Relaxed structures: Pm-3m AuZn(110) on C2/c Bi2Se3O10(100)

9 cells of AuZn(110) on 2 of Bi2Se3O10(100), with [1-1-2] along [010]; the film is strained by −1.6% and −3.6% in the plane and +3.2% along its normal. The learned potential PET-MAD placed the film on the substrate, for up to three pairs of terminations. DFT then relaxed up to 6 Å on each side of the interface, with the rest of the substrate held and the rest of the film rigid, and the same atoms of each slab alone.

The interface (54 Au, 24 Bi, 120 O, 36 Se and 54 Zn atoms), relaxed in r2SCAN+rVV10:
288
Lattice="7.4169 0 0 0 16.0572 0 0 0 50.4" pbc="T T F"
O 2.731 4.581 6.845
O 2.731 12.61 6.845
O 4.825 6.294 7.368
O 4.825 14.323 7.368
Se 4.048 4.921 7.702
Se 4.048 12.95 7.702
O 5.055 3.587 7.916
O 5.055 11.616 7.916
O 6.053 1.399 9.133
O 6.053 9.428 9.133
Se 0.421 3.93 9.256
Se 6.616 7.856 9.297
Se 0.421 11.959 9.256
Se 6.616 15.885 9.297
O 3.583 4.991 9.381
O 3.583 13.019 9.381
O 0.79 5.569 9.512
O 0.79 13.597 9.512
Bi 4.644 2.897 10.097
O 1.562 3.025 10.137
Bi 4.644 10.926 10.097
O 1.562 11.053 10.137
Bi 2.533 6.809 10.199
Bi 2.533 14.838 10.199
O 5.446 7.113 10.309
O 5.446 15.141 10.309
O 0.48 0.028 10.502
O 6.557 3.883 10.471
O 0.48 8.057 10.502
O 6.557 11.911 10.471
O 2.877 0.779 11.765
O 2.877 8.808 11.765
O 4.517 4.747 11.944
O 4.517 12.776 11.944
O 5.398 1.629 12.013
O 2.052 5.735 11.989
O 5.398 9.657 12.013
O 2.052 13.764 11.989
Bi 0.954 1.98 12.084
Bi 0.954 10.009 12.084
Bi 6.289 6.097 12.15
Bi 6.289 14.125 12.15
O 2.705 3.248 12.765
O 2.705 11.277 12.765
Se 4.204 0.907 12.953
Se 3.153 4.854 13.002
O 4.59 7.267 12.954
Se 4.204 8.935 12.953
Se 3.153 12.882 13.002
O 4.59 15.296 12.954
O 0.087 3.872 13.422
O 7.329 7.886 13.422
O 0.087 11.901 13.422
O 7.329 15.915 13.422
O 1.726 1.313 14.536
O 5.691 5.327 14.536
O 1.726 9.341 14.536
O 5.691 13.355 14.536
Se 6.581 3.958 14.795
Se 0.836 7.972 14.795
Se 6.581 11.986 14.795
Se 0.836 16 14.795
O 5.691 2.588 15.054
O 1.726 6.603 15.054
O 5.691 10.617 15.054
O 1.726 14.631 15.054
O 7.329 0.029 16.167
O 0.087 4.043 16.167
O 7.329 8.057 16.167
O 0.087 12.072 16.167
O 4.645 0.603 16.64
Se 3.155 2.959 16.584
O 2.772 4.617 16.64
Se 4.262 6.973 16.584
O 4.645 8.632 16.64
Se 3.155 10.987 16.584
O 2.772 12.646 16.64
Se 4.262 15.002 16.584
Bi 6.337 1.843 17.448
Bi 1.079 5.857 17.448
Bi 6.337 9.871 17.448
Bi 1.079 13.885 17.448
O 1.956 2.198 17.544
O 5.461 6.212 17.544
O 1.956 10.227 17.544
O 5.461 14.241 17.544
O 4.435 3.033 17.798
O 2.982 7.047 17.798
O 4.435 11.062 17.798
O 2.982 15.076 17.798
O 6.691 3.907 19.059
O 0.726 7.921 19.059
O 6.691 11.935 19.059
O 0.726 15.95 19.059
O 5.665 0.728 19.313
O 1.752 4.742 19.313
O 5.665 8.756 19.313
O 1.752 12.771 19.313
Bi 2.629 1.083 19.408
Bi 4.788 5.097 19.408
Bi 2.629 9.112 19.408
Bi 4.788 13.126 19.408
O 0.937 2.323 20.217
O 6.48 6.337 20.217
O 0.937 10.351 20.217
O 6.48 14.366 20.217
Se 0.554 3.981 20.273
Se 6.863 7.996 20.273
Se 0.554 12.01 20.273
Se 6.863 16.024 20.273
O 3.621 2.897 20.689
O 3.796 6.911 20.689
O 3.621 10.925 20.689
O 3.796 14.94 20.689
O 1.982 0.337 21.803
O 5.434 4.352 21.803
O 1.982 8.366 21.803
O 5.434 12.38 21.803
Se 4.545 2.982 22.062
Se 2.872 6.997 22.062
Se 4.545 11.011 22.062
Se 2.872 15.025 22.062
O 5.434 1.613 22.321
O 1.982 5.627 22.321
O 5.434 9.642 22.321
O 1.982 13.656 22.321
O 3.621 3.068 23.434
O 3.796 7.082 23.434
O 3.621 11.097 23.434
O 3.796 15.111 23.434
Se 0.637 2.101 23.847
Se 0.551 10.057 23.842
Se 6.964 6.057 23.863
O 6.517 7.7 23.887
Se 6.879 14.06 23.872
O 6.505 15.714 23.928
O 0.998 11.666 23.999
O 0.922 3.786 24.122
Bi 2.739 4.911 24.738
Bi 4.842 8.869 24.737
Bi 2.68 12.999 24.746
Bi 4.816 0.842 24.754
O 1.787 1.351 24.753
O 5.776 5.282 24.793
O 5.635 13.312 24.783
O 1.675 9.213 24.877
O 6.617 10.209 24.923
O 6.649 2.165 24.98
O 0.846 6.204 25.082
O 0.707 14.053 25.117
O 4.548 3.054 26.331
O 3.098 14.945 26.338
O 3.261 6.887 26.39
O 4.598 11.008 26.366
Bi 6.566 3.946 26.506
O 5.7 7.828 26.589
Bi 6.416 12.192 26.596
O 5.533 15.822 26.636
O 2.122 3.964 26.712
Bi 1.272 8.103 26.651
O 2.168 11.884 26.692
Bi 1.044 0.137 26.955
O 2.95 9.376 27.405
O 0.137 9.978 27.447
O 2.798 1.494 27.453
Se 3.303 3.086 27.601
Se 4.564 7.016 27.588
Se 3.323 11.032 27.594
O 4.892 13.458 27.636
Se 4.312 15.055 27.571
O 7.136 1.976 27.708
O 5.143 5.45 27.663
O 1.261 15.517 28.846
O 6.173 11.486 28.973
Se 7.254 10.245 29.07
O 4.998 1.682 29.251
Se 6.691 1.819 29.381
O 6.67 8.828 29.683
O 1.283 10.677 29.746
O 6.864 3.461 29.784
Zn 1.868 16.017 30.555
Zn 4.034 1.58 30.972
Zn 6.248 13.896 31.515
Zn 6.872 3.663 31.737
Zn 1.739 5.215 31.69
Zn 6.22 8.723 31.681
Zn 1.537 11.113 31.724
Zn 4.131 6.938 31.776
Zn 3.832 12.498 31.832
Au 4.099 4.302 31.885
Au 1.424 13.741 31.922
Au 4.009 15.163 31.859
Au 1.82 2.331 31.989
Au 1.709 7.793 31.964
Au 3.81 9.716 32.03
Au 7.082 0.197 32.056
Au 6.672 6.207 32.103
Au 6.192 11.41 32.094
Au 5.336 2.155 33.236
Au 0.382 9.643 33.68
Zn 0.415 12.325 34.042
Au 0.643 4.305 34.072
Zn 2.929 14.083 34.113
Zn 5.357 15.784 34.138
Zn 0.385 1.653 34.157
Zn 3.12 3.269 34.244
Zn 5.47 4.828 34.153
Au 5.344 7.716 34.234
Au 3.041 5.968 34.314
Zn 0.537 7.017 34.287
Zn 2.822 8.685 34.295
Zn 5.323 10.379 34.327
Au 2.88 11.389 34.313
Au 2.886 0.665 34.353
Au 5.356 13.163 34.353
Au 0.477 14.955 34.456
Zn 6.627 3.321 36.26
Au 6.608 0.707 36.402
Au 6.646 5.993 36.442
Zn 6.693 8.714 36.374
Zn 1.649 10.385 36.443
Au 6.675 11.365 36.426
Au 1.702 13.096 36.449
Zn 4.19 1.603 36.472
Au 1.67 2.445 36.519
Au 4.207 4.229 36.53
Zn 1.69 5.075 36.506
Au 4.16 14.951 36.506
Zn 4.196 6.906 36.556
Au 1.7 7.746 36.567
Au 4.172 9.557 36.586
Zn 4.178 12.247 36.571
Zn 6.63 14.043 36.593
Zn 1.687 15.823 36.615
Au 2.934 0.652 38.795
Zn 0.462 1.544 38.795
Au 5.406 2.436 38.795
Zn 2.934 3.328 38.795
Au 0.462 4.22 38.795
Zn 5.406 5.112 38.795
Au 2.934 6.004 38.795
Zn 0.462 6.896 38.795
Au 5.406 7.788 38.795
Zn 2.934 8.681 38.795
Au 0.462 9.573 38.795
Zn 5.406 10.465 38.795
Au 2.934 11.357 38.795
Zn 0.462 12.249 38.795
Au 5.406 13.141 38.795
Zn 2.934 14.033 38.795
Au 0.462 14.925 38.795
Zn 5.406 15.817 38.795
Au 6.641 0.651 41.048
Au 1.696 2.435 41.048
Au 4.169 4.219 41.048
Au 6.641 6.003 41.048
Au 1.696 7.787 41.048
Au 4.169 9.572 41.048
Au 6.641 11.356 41.048
Au 1.696 13.14 41.048
Au 4.169 14.924 41.048
Zn 4.17 1.542 41.095
Zn 6.642 3.326 41.095
Zn 1.698 5.11 41.095
Zn 4.17 6.894 41.095
Zn 6.642 8.678 41.095
Zn 1.698 10.463 41.095
Zn 4.17 12.247 41.095
Zn 6.642 14.031 41.095
Zn 1.698 15.815 41.095
Au 2.935 0.654 43.357
Au 5.407 2.438 43.357
Au 0.463 4.222 43.357
Au 2.935 6.006 43.357
Au 5.407 7.79 43.357
Au 0.463 9.574 43.357
Au 2.935 11.359 43.357
Au 5.407 13.143 43.357
Au 0.463 14.927 43.357
Zn 0.463 1.544 43.476
Zn 2.935 3.328 43.476
Zn 5.408 5.112 43.476
Zn 0.463 6.897 43.476
Zn 2.935 8.681 43.476
Zn 5.408 10.465 43.476
Zn 0.463 12.249 43.476
Zn 2.935 14.033 43.476
Zn 5.408 15.817 43.476

The strained slab of Pm-3m AuZn(110) alone (54 Au and 54 Zn atoms), relaxed in r2SCAN+rVV10:
108
Lattice="7.4169 0 0 0 16.0572 0 0 0 25.6" pbc="T T F"
Zn 4.172 1.595 6.942
Zn 6.646 3.381 6.94
Zn 1.697 5.157 6.941
Zn 4.173 6.948 6.943
Zn 6.646 8.733 6.941
Zn 1.696 10.508 6.941
Zn 4.173 12.301 6.942
Zn 6.646 14.085 6.94
Zn 1.697 15.862 6.943
Au 6.645 0.704 7.064
Au 1.699 2.482 7.066
Au 4.173 4.271 7.07
Au 6.645 6.056 7.063
Au 1.699 7.834 7.065
Au 4.173 9.625 7.067
Au 6.645 11.409 7.061
Au 1.698 13.186 7.066
Au 4.173 14.976 7.068
Zn 0.456 1.6 9.303
Zn 2.928 3.384 9.301
Zn 5.404 5.175 9.302
Zn 0.456 6.952 9.303
Zn 2.928 8.736 9.299
Zn 5.404 10.528 9.3
Zn 0.455 12.304 9.303
Zn 2.928 14.089 9.3
Zn 5.403 15.879 9.301
Au 2.929 0.708 9.409
Au 5.402 2.498 9.41
Au 0.457 4.276 9.415
Au 2.929 6.06 9.409
Au 5.402 7.851 9.412
Au 0.457 9.628 9.415
Au 2.929 11.413 9.407
Au 5.401 13.203 9.414
Au 0.456 14.981 9.415
Au 6.632 0.717 11.629
Au 1.688 2.503 11.628
Au 4.16 4.285 11.625
Au 6.633 6.069 11.63
Au 1.688 7.855 11.628
Au 4.16 9.637 11.624
Au 6.632 11.421 11.63
Au 1.687 13.207 11.627
Au 4.16 14.99 11.626
Zn 4.16 1.609 11.672
Zn 6.632 3.393 11.676
Zn 1.689 5.18 11.674
Zn 4.16 6.961 11.672
Zn 6.632 8.745 11.676
Zn 1.689 10.532 11.674
Zn 4.159 12.313 11.672
Zn 6.632 14.098 11.677
Zn 1.688 15.884 11.674
Au 2.926 0.715 13.933
Zn 0.454 1.607 13.933
Au 5.398 2.499 13.933
Zn 2.926 3.392 13.933
Au 0.454 4.284 13.933
Zn 5.398 5.176 13.933
Au 2.926 6.068 13.933
Zn 0.454 6.96 13.933
Au 5.398 7.852 13.933
Zn 2.926 8.744 13.933
Au 0.454 9.636 13.933
Zn 5.398 10.528 13.933
Au 2.926 11.42 13.933
Zn 0.454 12.312 13.933
Au 5.398 13.204 13.933
Zn 2.926 14.096 13.933
Au 0.454 14.989 13.933
Zn 5.398 15.88 13.933
Au 6.633 0.714 16.185
Zn 4.162 1.605 16.233
Au 1.688 2.498 16.185
Zn 6.634 3.389 16.233
Au 4.161 4.283 16.185
Zn 1.69 5.173 16.233
Au 6.633 6.067 16.185
Zn 4.162 6.958 16.233
Au 1.688 7.851 16.185
Zn 6.634 8.742 16.233
Au 4.161 9.635 16.185
Zn 1.69 10.526 16.233
Au 6.633 11.419 16.185
Zn 4.162 12.31 16.233
Au 1.688 13.203 16.185
Zn 6.634 14.094 16.233
Au 4.161 14.987 16.185
Zn 1.69 15.878 16.233
Au 2.927 0.717 18.495
Au 5.399 2.501 18.495
Au 0.455 4.285 18.495
Au 2.927 6.07 18.495
Au 5.399 7.854 18.495
Au 0.455 9.638 18.495
Au 2.927 11.422 18.495
Au 5.399 13.206 18.495
Au 0.455 14.99 18.495
Zn 0.455 1.607 18.614
Zn 2.927 3.392 18.614
Zn 5.4 5.176 18.614
Zn 0.455 6.96 18.614
Zn 2.927 8.744 18.614
Zn 5.4 10.528 18.614
Zn 0.455 12.312 18.614
Zn 2.927 14.096 18.614
Zn 5.4 15.881 18.614
